Relaxed surfaces of CuScZnHgTe4 (I-4)

Miller indices refer to the conventional cell with roughly a = 6.2 Å, c = 12.4 Å. A slab's termination, or an adsorbate's site, needn't be the most stable one. Unless it was free, the lattice is the bulk crystal's, which may come from another functional.

A (110) slab (3 Cu, 3 Hg, 3 Sc, 12 Te and 3 Zn atoms), relaxed in r2SCAN with the first 8 atoms held:
24
Lattice="7.6808 0 0 -2.5093 7.2593 0 0 0 26.2898" pbc="T T F"
Te 2.718 6.428 11.906
Cu 0 0 12.027
Sc 2.586 3.63 12.027
Te -0.016 2.591 12.148
Te -1.344 6.281 14.128
Hg 3.84 0 14.255
Zn -1.255 3.63 14.255
Te 3.891 2.848 14.383
Te 0.469 2.634 7.466
Te 2.853 6.49 7.86
Cu 2.401 4.025 8.431
Hg -0.906 4.472 8.768
Sc 6.726 1.156 9.46
Zn 3.866 0.164 9.743
Te 4.192 2.836 9.869
Te -1.142 6.831 9.941
Te 0.187 2.808 16.322
Sc -0.005 0.015 16.505
Cu 2.681 3.559 16.608
Te 2.58 6.192 16.609
Zn 3.472 0.322 18.08
Hg 5.932 3.755 18.086
Te 3.558 2.735 18.885
Te -1.268 6.466 18.852

A (100) slab (4 Cu, 4 Hg, 4 Sc, 16 Te and 4 Zn atoms), relaxed in r2SCAN:
32
Lattice="6.3024 0 0 0 12.5114 0 0 0 27.8563" pbc="T T F"
Te 2.008 2.163 7.534
Hg 0.065 0.411 7.68
Te 4.56 10.94 7.715
Sc 3.132 0.36 9.275
Zn 5.711 9.929 9.812
Te 4.729 7.617 10.388
Te 1.762 4.843 10.777
Te 1.47 11.108 10.783
Te 4.862 1.742 10.909
Cu 2.716 6.953 11.841
Cu 0.007 0.127 12.291
Zn 3.185 3.227 12.274
Sc 6.24 6.166 12.313
Hg 3.183 9.46 12.418
Te 1.663 1.469 13.791
Te 4.976 11.021 13.826
Te 4.477 4.765 14.031
Te 1.488 7.724 14.065
Hg 6.27 3.204 15.439
Sc 3.214 12.422 15.544
Cu 3.144 6.382 15.565
Zn 6.268 9.483 15.582
Cu 0.435 0.698 16.015
Te 4.592 7.997 16.948
Te 1.681 4.852 17.073
Te 1.39 11.099 17.079
Te 4.725 1.362 17.468
Zn 3.743 3.673 18.044
Sc 0.019 6.616 18.581
Te 4.894 4.684 20.141
Hg 3.086 6.666 20.176
Te 1.144 8.419 20.323

A (110) slab (6 Cu, 6 Hg, 6 Sc, 24 Te and 6 Zn atoms), relaxed in r2SCAN with the first 24 atoms held:
48
Lattice="7.6808 0 0 -2.6621 14.5186 0 0 0 28.2695" pbc="T T F"
Te 0.016 2.591 11.906
Te 2.526 9.85 11.906
Cu 0 0 12.027
Sc 5.095 3.63 12.027
Cu 2.509 7.259 12.027
Sc -0.076 10.889 12.027
Te 4.963 6.428 12.148
Te -0.208 13.688 12.148
Te 1.204 6.478 14.128
Te 3.714 13.737 14.128
Zn 3.84 0 14.255
Hg 1.255 3.63 14.255
Zn -1.331 7.259 14.255
Hg 3.764 10.889 14.255
Te 3.93 2.652 14.383
Te -1.241 9.911 14.383
Te 5.111 6.22 16.363
Te -0.06 13.479 16.363
Sc 0 0 16.484
Cu 5.095 3.63 16.484
Sc 2.509 7.259 16.484
Cu -0.076 10.889 16.484
Te -0.132 2.799 16.605
Te 2.377 10.058 16.605
Te 4.844 5.957 7.535
Te 2.93 9.732 7.681
Te 0.148 2.586 7.877
Cu 5.577 3.674 8.484
Hg -0.538 6.565 8.624
Hg 0.568 13.256 8.587
Zn 4.356 11.252 9.214
Sc 4.061 7.862 9.542
Cu 1.342 9.981 9.571
Sc 1.271 0.712 9.723
Zn 1.616 3.642 9.71
Te -1.203 9.724 9.778
Te 3.941 13.669 9.785
Te 3.888 2.305 9.885
Te 1.743 6.191 9.89
Hg 4.285 0.427 18.116
Hg -1.021 7.787 18.118
Zn 4.211 11.17 18.057
Te 3.79 3.056 18.646
Zn -0.159 4.334 18.711
Te -1.186 10.378 18.811
Te 1.357 6.413 18.884
Te 3.956 13.621 18.902
Te 5.74 3.805 20.434

A (001) slab (2 Cu, 2 Hg, 2 Sc, 8 Te and 2 Zn atoms), relaxed in r2SCAN with the first 6 atoms held:
16
Lattice="6.3024 0 0 0 6.3024 0 0 0 27.4114" pbc="T T F"
Te 1.4 1.571 12.094
Te 4.903 4.732 12.094
Hg 3.151 0 13.706
Zn 0 3.151 13.706
Te 4.722 1.751 15.317
Te 1.581 4.551 15.317
Te 4.511 1.218 9.004
Hg 0 3.151 8.966
Te 1.791 5.085 9.004
Cu 0 0 10.532
Sc 3.151 3.151 10.557
Sc 0 0 16.837
Cu 3.151 3.151 16.877
Zn 3.151 0 18.219
Te 1.485 1.79 18.413
Te 4.818 4.513 18.413

A (102) slab (5 Cu, 5 Hg, 5 Sc, 20 Te and 5 Zn atoms), relaxed in r2SCAN with the first 8 atoms held:
40
Lattice="6.3024 0 0 0 17.76 0 0 0 24.0274" pbc="T T F"
Te 1.571 0.075 11.89
Zn 3.151 2.203 12.048
Cu 3.151 6.643 12.048
Hg 3.151 11.083 12.048
Sc 3.151 15.523 12.048
Te 1.751 4.461 12.078
Te 1.581 8.705 12.137
Te 1.4 13.334 12.085
Te 1.545 8.76 7.41
Te 1.337 0.062 7.518
Te 1.336 13.049 7.513
Te 1.682 4.299 7.577
Hg 2.547 15.413 8.176
Zn 2.603 6.591 8.295
Cu 2.489 10.948 8.267
Sc 1.891 2.05 9.325
Hg 6.138 4.49 9.69
Sc 0.083 8.991 9.731
Te 4.621 11.161 9.667
Zn 6.261 13.259 9.684
Cu 0.007 17.701 9.725
Te 4.701 2.013 9.87
Te 4.615 6.786 9.932
Te 4.881 15.539 9.866
Te 4.768 6.645 14.098
Te 4.507 2.22 14.294
Sc 0.057 4.32 14.347
Zn 6.184 8.825 14.312
Te 4.767 15.414 14.31
Te 4.808 11.149 14.389
Cu 6.3 13.306 14.362
Hg 0.013 0.087 14.655
Sc 1.932 11.283 14.788
Hg 2.536 6.606 15.834
Cu 2.548 2.164 15.912
Zn 2.674 15.559 15.884
Te 1.378 9.065 16.455
Te 1.457 13.373 16.5
Te 1.421 4.251 16.757
Te 1.682 17.737 16.82
